Relaxed crystal structures

LiMgAlO3 (C2/m), relaxed in HSE06:
{"group": "C2/m", "cell": {"a": 4.979, "b": 8.521, "c": 5.045, "beta": 110.04}, "sites": [["Al", "4g", 0, 0.1689, 0], ["Mg", "2b", 0, 0.5, 0], ["Mg", "2c", 0, 0, 0.5], ["Li", "4h", 0, 0.6672, 0.5], ["O", "4i", 0.2213, 0, 0.2282], ["O", "8j", 0.257, 0.3266, 0.2224]]}

Mg3Al2O6 (C2/m), relaxed in HSE06:
{"group": "C2/m", "cell": {"a": 5.021, "b": 8.668, "c": 4.949, "beta": 110.06}, "sites": [["Al", "4g", 0, 0.1703, 0], ["Mg", "2c", 0, 0, 0.5], ["Mg", "4h", 0, 0.6565, 0.5], ["O", "4i", 0.2156, 0, 0.2417], ["O", "8j", 0.2654, 0.3162, 0.237]]}

LiZnAlO3 (C2/m), relaxed in HSE06:
{"group": "C2/m", "cell": {"a": 5.022, "b": 8.602, "c": 5.101, "beta": 110.02}, "sites": [["Al", "4g", 0, 0.1687, 0], ["Zn", "2b", 0, 0.5, 0], ["Zn", "2c", 0, 0, 0.5], ["Li", "4h", 0, 0.6669, 0.5], ["O", "4i", 0.2151, 0, 0.2277], ["O", "8j", 0.2583, 0.3224, 0.22]]}

Li2GaAlO4 (P2/m), relaxed in HSE06:
{"group": "P2/m", "cell": {"a": 4.945, "b": 2.849, "c": 5.045, "beta": 109.13}, "sites": [["Ga", "1a", 0, 0, 0], ["Al", "1e", 0.5, 0.5, 0], ["Li", "1f", 0, 0.5, 0.5], ["Li", "1g", 0.5, 0, 0.5], ["O", "2m", 0.731, 0, 0.2179], ["O", "2n", 0.2494, 0.5, 0.2205]]}
